Relaxed structures from a DFT study of these cases:
- a 2-atom Mo cluster on chlorinated monoclinic HfO2(-111), with 2.3 terminal Cl and 6.9 bridging Cl per nm²
- a single Mo adatom on chlorinated monoclinic HfO2(-111), with 2.3 terminal Cl and 6.9 bridging Cl per nm²
- a 3-atom Mo cluster on chlorinated monoclinic HfO2(-111), with 2.3 terminal Cl and 6.9 bridging Cl per nm²

They can include metastable forms and reference structures, such as a clean host or a free molecule. Learned potentials proposed many of the starting structures, and made any amorphous part.

A slab (Cl24Hf36MoO60, net moment 4 μB), relaxed in r2SCAN+rVV10 with the first 42 atoms held:
121
Lattice="11.8704 0 0 -4.9449 11.0328 0 0 0 29.8" pbc="T T F"
Cl 4.512 2.11 2
Cl -1.093 5.788 2
Cl 5.172 9.465 2
Cl -0.351 2.509 2.469
Cl 5.914 6.186 2.469
Cl 0.309 9.864 2.469
Cl 7.945 3.608 2.684
Cl 2.34 7.286 2.684
Cl -3.266 10.963 2.684
Cl 7.888 0.628 2.99
Cl 2.283 4.305 2.99
Cl -3.322 7.983 2.99
O 10.39 0.468 4.191
Hf 9.594 2.335 4.177
O 4.785 4.146 4.191
Hf 3.989 6.013 4.177
O -0.82 7.824 4.191
Hf -1.616 9.69 4.177
Hf 3.752 2.41 4.281
Hf -1.853 6.087 4.281
Hf 4.412 9.765 4.281
O 4.139 0.48 4.472
O -1.466 4.158 4.472
O 4.8 7.835 4.472
Hf 6.124 0.074 4.666
Hf 0.519 3.752 4.666
Hf 6.784 7.429 4.666
O 1.78 2.051 4.76
O 8.045 5.728 4.76
O 2.44 9.406 4.76
Hf 0.452 0.42 4.874
Hf 6.717 4.098 4.874
Hf 1.112 7.776 4.874
O 5.896 2.092 5.122
O 0.29 5.77 5.122
O 6.556 9.447 5.122
O -0.585 2.196 5.509
O 5.681 5.874 5.509
O 0.076 9.551 5.509
O 8.383 2.891 5.671
O 2.778 6.569 5.671
O -2.828 10.246 5.671
O 3.763 2.916 6.388
O -1.829 6.603 6.391
O 4.405 10.291 6.371
O 7.283 7.533 6.73
O 6.598 0.194 6.753
O 1.031 3.869 6.755
O 0.232 0.29 6.99
O 6.499 3.961 6.983
O 0.888 7.649 6.981
Hf 5.437 2.032 7.281
Hf -0.148 5.713 7.282
Hf 6.083 9.384 7.276
O 4.852 7.764 7.437
O 4.183 0.401 7.51
O -1.393 4.094 7.451
Hf -0.267 2.313 7.62
Hf 5.994 5.978 7.611
Hf 0.372 9.672 7.632
Hf 8.543 3.478 7.658
Hf 2.922 7.169 7.66
Hf -2.697 10.803 7.711
O 9.681 1.696 7.832
O 4.057 5.377 7.808
O -1.547 9.034 7.861
Hf 8.418 0.072 7.971
Hf 2.836 3.752 7.982
Hf -2.812 7.42 7.956
O 1.775 1.798 8.302
O 8.061 5.486 8.265
O 2.374 9.199 8.3
O 7.247 1.924 8.508
O 1.648 5.614 8.517
O -4.012 9.249 8.478
O 4.523 2.866 8.876
O -1.08 6.557 8.895
O 5.115 10.207 8.854
O -0.113 2.909 9.636
O 6.177 6.507 9.577
O 8.878 3.591 9.746
O 3.265 7.328 9.738
O 0.438 10.159 9.736
O -2.423 10.823 9.858
O 7.948 0 10.126
O 2.407 3.706 10.139
O -3.181 7.362 10.095
Hf 1.548 1.687 10.39
Hf 7.815 5.356 10.381
Hf 2.183 9.046 10.425
O 0.856 7.43 10.525
O 0.205 0.113 10.551
Hf 7.771 2.02 10.562
O 6.508 3.76 10.555
Hf 2.215 5.726 10.581
Hf -3.763 9.302 10.612
O 4.198 5.331 10.775
O 9.73 1.607 10.866
Hf -1.129 7.059 10.91
Hf 4.521 3.391 10.969
Hf 5.175 10.631 10.968
O 3.443 1.619 11.107
Hf -1.34 3.422 11.143
O -2.119 5.326 11.122
Hf 4.992 7.277 11.066
Hf -0.77 10.767 11.217
O 4.021 9.016 11.284
O -1.718 8.969 11.385
Cl 6.032 1.394 12.185
Cl 0.416 5.134 12.189
Cl 6.731 6.225 12.549
Cl 0.436 2.188 12.609
Cl 0.999 9.455 12.717
Cl 8.584 3.283 12.82
Cl 3.046 6.864 12.793
Cl -4.078 9.315 13.155
Cl 4.008 3.705 13.296
Cl 4.852 10.923 13.347
Cl -1.734 6.748 13.619
Cl 3.414 0.408 13.704
Mo -1.819 9.094 13.988

A slab (Cl24Hf36MoO60, net moment 4 μB), relaxed in r2SCAN+rVV10 with the first 42 atoms held:
121
Lattice="11.8704 0 0 -4.9449 11.0328 0 0 0 29.8" pbc="T T F"
Cl 4.512 2.11 2
Cl -1.093 5.788 2
Cl 5.172 9.465 2
Cl -0.351 2.509 2.469
Cl 5.914 6.186 2.469
Cl 0.309 9.864 2.469
Cl 7.945 3.608 2.684
Cl 2.34 7.286 2.684
Cl -3.266 10.963 2.684
Cl 7.888 0.628 2.99
Cl 2.283 4.305 2.99
Cl -3.322 7.983 2.99
O 10.39 0.468 4.191
Hf 9.594 2.335 4.177
O 4.785 4.146 4.191
Hf 3.989 6.013 4.177
O -0.82 7.824 4.191
Hf -1.616 9.69 4.177
Hf 3.752 2.41 4.281
Hf -1.853 6.087 4.281
Hf 4.412 9.765 4.281
O 4.139 0.48 4.472
O -1.466 4.158 4.472
O 4.8 7.835 4.472
Hf 6.124 0.074 4.666
Hf 0.519 3.752 4.666
Hf 6.784 7.429 4.666
O 1.78 2.051 4.76
O 8.045 5.728 4.76
O 2.44 9.406 4.76
Hf 0.452 0.42 4.874
Hf 6.717 4.098 4.874
Hf 1.112 7.776 4.874
O 5.896 2.092 5.122
O 0.29 5.77 5.122
O 6.556 9.447 5.122
O -0.585 2.196 5.509
O 5.681 5.874 5.509
O 0.076 9.551 5.509
O 8.383 2.891 5.671
O 2.778 6.569 5.671
O -2.828 10.246 5.671
O 3.761 2.926 6.385
O -1.845 6.601 6.396
O 4.423 10.279 6.382
O 6.614 0.192 6.74
O 7.285 7.538 6.748
O 1.022 3.877 6.754
O 0.224 0.287 6.99
O 6.495 3.96 6.986
O 0.892 7.643 6.981
Hf 5.433 2.033 7.282
Hf -0.174 5.722 7.284
Hf 6.111 9.373 7.283
O 4.186 0.409 7.469
O -1.407 4.084 7.455
O 4.862 7.763 7.457
Hf -0.27 2.317 7.62
Hf 6.003 5.979 7.63
Hf 0.371 9.669 7.614
Hf 8.534 3.473 7.665
Hf 2.936 7.161 7.661
Hf -2.694 10.819 7.683
O 9.678 1.685 7.834
O 4.061 5.377 7.833
O -1.541 9.045 7.822
Hf 8.411 0.071 7.951
Hf 2.827 3.743 7.977
Hf -2.791 7.423 8.005
O 1.756 1.826 8.295
O 8.05 5.478 8.28
O 2.404 9.182 8.277
O 7.235 1.904 8.511
O 1.647 5.613 8.523
O -3.981 9.262 8.499
O 4.503 2.859 8.877
O -1.093 6.542 8.889
O 5.115 10.198 8.875
O 6.141 6.468 9.632
O -0.127 2.891 9.65
O 0.512 10.23 9.65
O 8.858 3.552 9.751
O 3.287 7.329 9.777
O -2.421 10.921 9.767
O 2.386 3.7 10.143
O 3.031 11.023 10.129
O -3.263 7.325 10.15
Hf 1.544 1.68 10.409
Hf 7.821 5.332 10.404
Hf 2.178 9.056 10.383
O 0.179 0.079 10.524
O 6.475 3.708 10.522
Hf 2.162 5.726 10.545
O 0.892 7.418 10.534
Hf 7.738 2.012 10.571
Hf -3.609 9.359 10.631
O -1.561 8.955 10.805
O 9.722 1.579 10.88
O 4.125 5.346 10.868
Hf 5.15 10.643 10.908
Hf 4.499 3.393 10.985
Hf -1.116 7.047 10.993
O 3.459 1.635 11.095
O -2.112 5.285 11.1
Hf 5.003 7.204 11.149
Hf -0.763 10.777 11.12
Hf -1.345 3.419 11.152
O 3.988 9.018 11.371
Cl 5.992 1.386 12.232
Cl 0.427 5.15 12.247
Cl 6.623 8.923 12.52
Cl 0.348 2.184 12.623
Cl 6.644 5.902 12.592
Cl 0.92 9.456 12.633
Cl 8.555 3.291 12.801
Cl -2.613 10.617 12.845
Cl 3.116 6.755 13.058
Cl 3.896 3.582 13.319
Cl -1.826 7.295 13.301
Cl 9.44 0.204 13.46
Mo 3.616 9.018 13.936

A slab (Cl24Hf36MoO60, net moment 4 μB), relaxed in r2SCAN+rVV10 with the first 42 atoms held:
121
Lattice="11.8704 0 0 -4.9449 11.0328 0 0 0 29.8" pbc="T T F"
Cl 4.512 2.11 2
Cl -1.093 5.788 2
Cl 5.172 9.465 2
Cl -0.351 2.509 2.469
Cl 5.914 6.186 2.469
Cl 0.309 9.864 2.469
Cl 7.945 3.608 2.684
Cl 2.34 7.286 2.684
Cl -3.266 10.963 2.684
Cl 7.888 0.628 2.99
Cl 2.283 4.305 2.99
Cl -3.322 7.983 2.99
O 10.39 0.468 4.191
Hf 9.594 2.335 4.177
O 4.785 4.146 4.191
Hf 3.989 6.013 4.177
O -0.82 7.824 4.191
Hf -1.616 9.69 4.177
Hf 3.752 2.41 4.281
Hf -1.853 6.087 4.281
Hf 4.412 9.765 4.281
O 4.139 0.48 4.472
O -1.466 4.158 4.472
O 4.8 7.835 4.472
Hf 6.124 0.074 4.666
Hf 0.519 3.752 4.666
Hf 6.784 7.429 4.666
O 1.78 2.051 4.76
O 8.045 5.728 4.76
O 2.44 9.406 4.76
Hf 0.452 0.42 4.874
Hf 6.717 4.098 4.874
Hf 1.112 7.776 4.874
O 5.896 2.092 5.122
O 0.29 5.77 5.122
O 6.556 9.447 5.122
O -0.585 2.196 5.509
O 5.681 5.874 5.509
O 0.076 9.551 5.509
O 8.383 2.891 5.671
O 2.778 6.569 5.671
O -2.828 10.246 5.671
O 3.767 2.925 6.39
O -1.841 6.609 6.379
O 4.421 10.276 6.392
O 6.626 0.195 6.748
O 1.019 3.867 6.744
O 7.279 7.549 6.752
O 0.226 0.287 6.986
O 6.492 3.961 6.99
O 0.891 7.647 6.986
Hf 5.449 2.03 7.277
Hf -0.17 5.714 7.278
Hf 6.097 9.385 7.286
O 4.193 0.415 7.442
O -1.41 4.083 7.446
O 4.856 7.758 7.462
Hf -0.278 2.313 7.62
Hf 5.992 5.992 7.641
Hf 0.383 9.674 7.623
Hf 8.531 3.474 7.664
Hf 2.925 7.159 7.675
Hf -2.681 10.838 7.661
O 9.67 1.684 7.829
O -1.539 9.053 7.835
O 4.061 5.364 7.853
Hf 8.427 0.056 7.987
Hf 2.809 3.741 7.967
Hf -2.781 7.418 7.973
O 1.752 1.825 8.283
O 8.041 5.495 8.262
O 2.405 9.181 8.294
O 7.232 1.911 8.521
O 1.624 5.589 8.501
O -3.969 9.273 8.504
O 4.503 2.84 8.896
O -1.106 6.523 8.875
O 5.141 10.171 8.897
O -0.123 2.9 9.639
O 0.521 10.274 9.643
O 8.834 3.58 9.75
O 6.151 6.493 9.664
O -2.36 10.966 9.748
O 3.215 7.267 9.757
O 2.378 3.684 10.124
O -3.225 7.363 10.13
O 7.965 0.002 10.15
Hf 1.528 1.682 10.406
Hf 7.809 5.363 10.385
Hf 2.189 9.043 10.415
O 0.2 0.061 10.493
Hf 2.103 5.717 10.55
O 0.845 7.421 10.528
Hf 7.735 2.021 10.578
O 6.467 3.751 10.56
Hf -3.48 9.39 10.554
O 9.719 1.602 10.786
O -1.5 8.986 10.82
Hf 4.483 3.37 10.932
O 4.061 5.3 10.949
Hf -1.123 7.046 10.989
Hf 5.141 10.704 11.001
Hf -1.364 3.435 11.136
O -2.146 5.299 11.125
Hf -0.709 10.813 11.142
O 3.426 1.653 11.184
Hf 4.906 7.154 11.194
O 4.043 9.001 11.225
Cl 0.361 5.077 12.223
Cl 6.658 8.816 12.226
Cl 5.964 1.489 12.254
Cl 0.323 2.146 12.605
Cl 0.965 9.576 12.608
Cl 7.037 5.873 12.721
Cl 8.652 3.148 12.842
Cl -2.63 10.586 12.819
Cl 2.685 6.957 12.902
Cl -1.685 7.345 13.322
Cl 4.535 11.025 13.325
Cl 3.852 3.609 13.42
Mo 4.8 6.031 13.721

A slab (Cl24Hf36MoO60, net moment 2 μB), relaxed in r2SCAN+rVV10 with the first 42 atoms held:
121
Lattice="11.8704 0 0 -4.9449 11.0328 0 0 0 29.8" pbc="T T F"
Cl 4.512 2.11 2
Cl -1.093 5.788 2
Cl 5.172 9.465 2
Cl -0.351 2.509 2.469
Cl 5.914 6.186 2.469
Cl 0.309 9.864 2.469
Cl 7.945 3.608 2.684
Cl 2.34 7.286 2.684
Cl -3.266 10.963 2.684
Cl 7.888 0.628 2.99
Cl 2.283 4.305 2.99
Cl -3.322 7.983 2.99
O 10.39 0.468 4.191
Hf 9.594 2.335 4.177
O 4.785 4.146 4.191
Hf 3.989 6.013 4.177
O -0.82 7.824 4.191
Hf -1.616 9.69 4.177
Hf 3.752 2.41 4.281
Hf -1.853 6.087 4.281
Hf 4.412 9.765 4.281
O 4.139 0.48 4.472
O -1.466 4.158 4.472
O 4.8 7.835 4.472
Hf 6.124 0.074 4.666
Hf 0.519 3.752 4.666
Hf 6.784 7.429 4.666
O 1.78 2.051 4.76
O 8.045 5.728 4.76
O 2.44 9.406 4.76
Hf 0.452 0.42 4.874
Hf 6.717 4.098 4.874
Hf 1.112 7.776 4.874
O 5.896 2.092 5.122
O 0.29 5.77 5.122
O 6.556 9.447 5.122
O -0.585 2.196 5.509
O 5.681 5.874 5.509
O 0.076 9.551 5.509
O 8.383 2.891 5.671
O 2.778 6.569 5.671
O -2.828 10.246 5.671
O 4.423 10.298 6.348
O 3.755 2.94 6.394
O -1.839 6.588 6.396
O 6.612 0.205 6.741
O 7.283 7.506 6.724
O 1.018 3.874 6.766
O 0.221 0.306 6.98
O 6.502 3.981 6.983
O 0.887 7.641 6.991
Hf 6.134 9.359 7.215
Hf 5.42 2.046 7.281
Hf -0.155 5.716 7.29
O 4.201 0.409 7.446
O 4.857 7.765 7.428
O -1.405 4.082 7.468
Hf 5.988 5.988 7.632
Hf -0.265 2.312 7.651
Hf 8.538 3.483 7.669
Hf 2.923 7.17 7.666
Hf 0.364 9.677 7.678
Hf -2.69 10.85 7.676
O 4.068 5.382 7.847
Hf 8.376 0.072 7.891
O 9.673 1.677 7.883
O -1.542 9.036 7.858
Hf 2.818 3.746 8.002
Hf -2.789 7.427 7.97
O 1.759 1.835 8.311
O 8.034 5.484 8.32
O 2.414 9.194 8.257
O -3.984 9.26 8.376
O 7.227 1.944 8.493
O 1.648 5.608 8.536
O 5.117 10.142 8.8
O 4.497 2.85 8.892
O -1.079 6.539 8.902
O 6.173 6.642 9.647
O -0.169 2.862 9.698
O 0.477 10.134 9.721
O -2.276 10.917 9.72
O 8.902 3.544 9.784
O 3.252 7.33 9.773
O 8.001 0.032 10.041
O -3.158 7.39 10.12
O 2.377 3.695 10.168
O 0.175 0.113 10.275
Hf 7.843 5.378 10.421
Hf 2.168 9.071 10.407
Hf 1.577 1.639 10.456
Hf 7.731 2.043 10.54
O 6.498 3.789 10.503
Hf -3.465 9.462 10.53
Hf 2.154 5.718 10.593
O 0.866 7.406 10.565
Hf 5.179 10.704 10.688
O 4.15 5.337 10.784
Hf 4.513 3.39 10.994
Hf -1.113 7.046 10.976
O 9.649 1.534 11.139
O -2.114 5.304 11.148
Hf 4.92 7.175 11.142
O 3.463 1.661 11.185
Hf -1.343 3.405 11.222
O 4.122 9.081 11.238
O -1.564 8.981 11.25
Hf -0.766 10.829 11.418
Cl 6.069 1.515 12.246
Cl 0.401 5.101 12.282
Cl 6.601 9.074 12.308
Cl 0.35 2.07 12.644
Cl 6.663 6.024 12.592
Cl 1.26 9.552 12.634
Cl 3.047 6.88 12.837
Cl 8.568 3.358 12.878
Mo -2.874 9.643 13.12
Cl 3.937 3.732 13.304
Cl -1.771 7.216 13.473
Cl 3.804 0.049 13.88
Cl -4.153 10.409 14.933

A slab (Cl24Hf36MoO60, net moment 1.9 μB), relaxed in PBEsol with the first 42 atoms held:
121
Lattice="11.8704 0 0 -4.9449 11.0328 0 0 0 29.8" pbc="T T F"
Cl 4.512 2.11 2
Cl -1.093 5.788 2
Cl 5.172 9.465 2
Cl -0.351 2.509 2.469
Cl 5.914 6.186 2.469
Cl 0.309 9.864 2.469
Cl 7.945 3.608 2.684
Cl 2.34 7.286 2.684
Cl -3.266 10.963 2.684
Cl 7.888 0.628 2.99
Cl 2.283 4.305 2.99
Cl -3.322 7.983 2.99
O 10.39 0.468 4.191
Hf 9.594 2.335 4.177
O 4.785 4.146 4.191
Hf 3.989 6.013 4.177
O -0.82 7.824 4.191
Hf -1.616 9.69 4.177
Hf 3.752 2.41 4.281
Hf -1.853 6.087 4.281
Hf 4.412 9.765 4.281
O 4.139 0.48 4.472
O -1.466 4.158 4.472
O 4.8 7.835 4.472
Hf 6.124 0.074 4.666
Hf 0.519 3.752 4.666
Hf 6.784 7.429 4.666
O 1.78 2.051 4.76
O 8.045 5.728 4.76
O 2.44 9.406 4.76
Hf 0.452 0.42 4.874
Hf 6.717 4.098 4.874
Hf 1.112 7.776 4.874
O 5.896 2.092 5.122
O 0.29 5.77 5.122
O 6.556 9.447 5.122
O -0.585 2.196 5.509
O 5.681 5.874 5.509
O 0.076 9.551 5.509
O 8.383 2.891 5.671
O 2.778 6.569 5.671
O -2.828 10.246 5.671
O 3.753 2.934 6.398
O -1.838 6.581 6.397
O 4.42 10.294 6.353
O 6.607 0.202 6.747
O 7.28 7.506 6.726
O 1.015 3.873 6.767
O 0.219 0.303 6.98
O 6.499 3.975 6.982
O 0.886 7.638 6.991
Hf 6.126 9.354 7.208
Hf 5.416 2.04 7.277
Hf -0.154 5.706 7.277
O 4.856 7.761 7.434
O 4.198 0.403 7.457
O -1.408 4.079 7.473
Hf -0.265 2.312 7.647
Hf 5.989 5.987 7.63
Hf 8.53 3.474 7.668
Hf 2.918 7.164 7.665
Hf 0.366 9.675 7.68
Hf -2.695 10.843 7.674
O 4.067 5.38 7.845
Hf 8.374 0.071 7.898
O 9.671 1.675 7.878
O -1.546 9.031 7.856
Hf 2.821 3.745 8.006
Hf -2.795 7.424 7.963
O 1.753 1.831 8.312
O 8.028 5.477 8.318
O 2.413 9.19 8.264
O -3.986 9.258 8.377
O 7.227 1.938 8.497
O 1.649 5.606 8.533
O 5.116 10.142 8.801
O 4.491 2.843 8.892
O -1.082 6.531 8.897
O 6.166 6.622 9.649
O -0.178 2.85 9.698
O 0.473 10.115 9.724
O -2.287 10.912 9.73
O 8.9 3.544 9.786
O 3.255 7.33 9.776
O 7.999 0.022 10.051
O -3.167 7.377 10.105
O 2.37 3.69 10.171
O 0.171 0.104 10.299
Hf 1.561 1.637 10.448
Hf 7.827 5.362 10.42
Hf 2.167 9.06 10.413
Hf 7.729 2.039 10.549
O 6.487 3.776 10.511
Hf -3.483 9.445 10.521
Hf 2.153 5.716 10.593
O 0.863 7.399 10.564
Hf 5.171 10.691 10.688
O 4.145 5.33 10.794
Hf -1.121 7.027 10.932
Hf 4.5 3.377 10.996
Hf 4.92 7.167 11.146
O 9.647 1.527 11.152
O 3.438 1.655 11.204
Hf -1.353 3.397 11.219
O -2.134 5.302 11.178
O -1.574 8.964 11.233
O 4.125 9.072 11.27
Hf -0.775 10.816 11.406
Cl 6.043 1.494 12.231
Cl 0.374 5.114 12.273
Cl 6.649 9.081 12.322
Cl 0.347 2.083 12.643
Cl 6.66 6.034 12.586
Cl 1.23 9.551 12.63
Cl 8.517 3.342 12.841
Cl 3.018 6.868 12.819
Mo -2.796 9.535 13.095
Cl 3.99 3.738 13.31
Cl -1.817 7.272 13.474
Cl 3.759 0.048 13.851
Cl -4 10.151 14.987

A slab (Cl24Hf36MoO60, net moment 2 μB), relaxed in rev-vdW-DF2 with the first 42 atoms held:
121
Lattice="11.8704 0 0 -4.9449 11.0328 0 0 0 29.8" pbc="T T F"
Cl 4.512 2.11 2
Cl -1.093 5.788 2
Cl 5.172 9.465 2
Cl -0.351 2.509 2.469
Cl 5.914 6.186 2.469
Cl 0.309 9.864 2.469
Cl 7.945 3.608 2.684
Cl 2.34 7.286 2.684
Cl -3.266 10.963 2.684
Cl 7.888 0.628 2.99
Cl 2.283 4.305 2.99
Cl -3.322 7.983 2.99
O 10.39 0.468 4.191
Hf 9.594 2.335 4.177
O 4.785 4.146 4.191
Hf 3.989 6.013 4.177
O -0.82 7.824 4.191
Hf -1.616 9.69 4.177
Hf 3.752 2.41 4.281
Hf -1.853 6.087 4.281
Hf 4.412 9.765 4.281
O 4.139 0.48 4.472
O -1.466 4.158 4.472
O 4.8 7.835 4.472
Hf 6.124 0.074 4.666
Hf 0.519 3.752 4.666
Hf 6.784 7.429 4.666
O 1.78 2.051 4.76
O 8.045 5.728 4.76
O 2.44 9.406 4.76
Hf 0.452 0.42 4.874
Hf 6.717 4.098 4.874
Hf 1.112 7.776 4.874
O 5.896 2.092 5.122
O 0.29 5.77 5.122
O 6.556 9.447 5.122
O -0.585 2.196 5.509
O 5.681 5.874 5.509
O 0.076 9.551 5.509
O 8.383 2.891 5.671
O 2.778 6.569 5.671
O -2.828 10.246 5.671
O 3.751 2.945 6.414
O -1.84 6.59 6.414
O 4.42 10.303 6.364
O 7.287 7.508 6.738
O 6.612 0.206 6.758
O 1.021 3.876 6.783
O 0.217 0.304 6.998
O 6.498 3.978 6.999
O 0.883 7.638 7.009
Hf 6.13 9.36 7.229
Hf 5.415 2.046 7.303
Hf -0.155 5.712 7.305
O 4.851 7.764 7.438
O 4.193 0.406 7.465
O -1.412 4.08 7.485
Hf -0.264 2.313 7.675
Hf 8.53 3.474 7.691
Hf 5.989 5.99 7.653
Hf 2.916 7.164 7.689
Hf 0.366 9.677 7.702
Hf -2.698 10.841 7.701
Hf 8.372 0.066 7.92
O 9.673 1.672 7.911
O 4.069 5.378 7.878
O -1.544 9.029 7.882
Hf 2.819 3.74 8.037
Hf -2.796 7.421 7.994
O 1.755 1.831 8.345
O 8.029 5.479 8.35
O 2.412 9.188 8.289
O -3.991 9.254 8.417
O 7.221 1.94 8.532
O 1.642 5.603 8.574
O 5.112 10.125 8.837
O 4.495 2.836 8.935
O -1.084 6.52 8.94
O -0.179 2.86 9.741
O 6.164 6.641 9.683
O 8.904 3.546 9.828
O 3.258 7.334 9.814
O 0.47 10.127 9.759
O -2.281 10.911 9.768
O 7.993 0.023 10.087
O 2.369 3.688 10.225
O -3.167 7.38 10.16
O 0.167 0.106 10.332
Hf 1.565 1.637 10.501
Hf 7.83 5.372 10.463
Hf 2.16 9.067 10.456
Hf 7.725 2.039 10.593
O 6.489 3.781 10.567
Hf 2.151 5.715 10.644
O 0.86 7.399 10.613
Hf -3.481 9.451 10.582
Hf 5.166 10.69 10.735
O 4.15 5.332 10.845
Hf -1.121 7.027 11.002
Hf 4.504 3.379 11.064
O 9.645 1.525 11.206
O -2.136 5.301 11.244
Hf 4.924 7.175 11.206
O 3.446 1.655 11.266
Hf -1.346 3.397 11.29
O -1.566 8.965 11.293
O 4.109 9.078 11.328
Hf -0.765 10.819 11.481
Cl 6.076 1.495 12.319
Cl 0.396 5.104 12.358
Cl 6.618 9.092 12.393
Cl 0.358 2.057 12.716
Cl 6.68 6.032 12.654
Cl 1.239 9.531 12.701
Cl 3.039 6.864 12.903
Cl 8.566 3.333 12.96
Mo -2.81 9.568 13.177
Cl 3.986 3.732 13.39
Cl -1.786 7.263 13.562
Cl 3.776 0.076 13.947
Cl -4.048 10.219 15.063

A slab (Cl24Hf36Mo2O60), relaxed in r2SCAN+rVV10 with the first 42 atoms held:
122
Lattice="11.8704 0 0 -4.9449 11.0328 0 0 0 29.8" pbc="T T F"
Cl 4.512 2.11 2
Cl -1.093 5.788 2
Cl 5.172 9.465 2
Cl -0.351 2.509 2.469
Cl 5.914 6.186 2.469
Cl 0.309 9.864 2.469
Cl 7.945 3.608 2.684
Cl 2.34 7.286 2.684
Cl -3.266 10.963 2.684
Cl 7.888 0.628 2.99
Cl 2.283 4.305 2.99
Cl -3.322 7.983 2.99
O 10.39 0.468 4.191
Hf 9.594 2.335 4.177
O 4.785 4.146 4.191
Hf 3.989 6.013 4.177
O -0.82 7.824 4.191
Hf -1.616 9.69 4.177
Hf 3.752 2.41 4.281
Hf -1.853 6.087 4.281
Hf 4.412 9.765 4.281
O 4.139 0.48 4.472
O -1.466 4.158 4.472
O 4.8 7.835 4.472
Hf 6.124 0.074 4.666
Hf 0.519 3.752 4.666
Hf 6.784 7.429 4.666
O 1.78 2.051 4.76
O 8.045 5.728 4.76
O 2.44 9.406 4.76
Hf 0.452 0.42 4.874
Hf 6.717 4.098 4.874
Hf 1.112 7.776 4.874
O 5.896 2.092 5.122
O 0.29 5.77 5.122
O 6.556 9.447 5.122
O -0.585 2.196 5.509
O 5.681 5.874 5.509
O 0.076 9.551 5.509
O 8.383 2.891 5.671
O 2.778 6.569 5.671
O -2.828 10.246 5.671
O 4.404 10.306 6.343
O 3.755 2.919 6.392
O -1.814 6.579 6.38
O 6.585 0.212 6.744
O 7.277 7.511 6.714
O 1.027 3.869 6.769
O 0.219 0.296 6.985
O 6.493 3.963 6.978
O 0.885 7.643 6.98
Hf 6.113 9.36 7.234
Hf 5.411 2.041 7.28
Hf -0.143 5.705 7.277
O 4.862 7.766 7.44
O 4.18 0.4 7.528
O -1.395 4.076 7.462
Hf -0.274 2.302 7.637
Hf 6.005 5.966 7.627
Hf 0.362 9.665 7.643
Hf 8.537 3.506 7.679
Hf 2.927 7.184 7.654
Hf -2.709 10.791 7.733
O 4.06 5.388 7.808
Hf 8.366 0.093 7.894
O 9.667 1.697 7.893
Hf -2.823 7.414 7.93
O -1.533 9.016 7.868
Hf 2.831 3.769 7.99
O 1.768 1.804 8.307
O 8.072 5.473 8.267
O 2.378 9.21 8.27
O -4 9.244 8.395
O 7.23 1.962 8.512
O 1.669 5.637 8.52
O 5.069 10.198 8.772
O 4.521 2.881 8.885
O -1.071 6.491 8.899
O 6.165 6.487 9.604
O -0.185 2.843 9.691
O 0.435 10.136 9.736
O 3.292 7.396 9.763
O 8.904 3.591 9.854
O -2.439 10.792 9.882
O 7.957 0.024 10.043
O -3.153 7.373 9.98
O 2.381 3.698 10.121
O 0.17 0.13 10.366
Hf 1.553 1.666 10.386
Hf 2.171 9.079 10.442
Hf 7.73 2.026 10.548
Hf 7.751 5.432 10.491
O 0.868 7.434 10.538
O 6.508 3.746 10.62
Hf 2.206 5.739 10.58
Hf -3.857 9.271 10.643
O 4.172 5.346 10.748
Hf 5.177 10.597 10.697
Hf -1.138 7.077 10.865
Hf 4.496 3.402 10.976
O 3.459 1.607 11.089
Hf 4.956 7.34 11.059
O 9.624 1.529 11.196
Hf -1.369 3.365 11.223
O -2.156 5.376 11.35
Hf -0.782 10.759 11.258
O -1.704 8.948 11.379
O 4.022 9.136 11.414
Cl 0.451 4.973 12.138
Cl 6.024 1.485 12.252
Cl 0.4 2.031 12.634
Cl 1.134 9.578 12.64
Cl 6.307 5.963 12.726
Cl 2.989 6.885 12.78
Cl 6.796 9.651 12.958
Cl 8.693 3.366 13.109
Mo 8.709 6.3 13.094
Mo -2.898 8.486 13.176
Cl 3.768 3.659 13.26
Cl -1.755 10.941 13.572
Cl -0.874 7.188 13.687
Cl 8.012 7.405 15.17
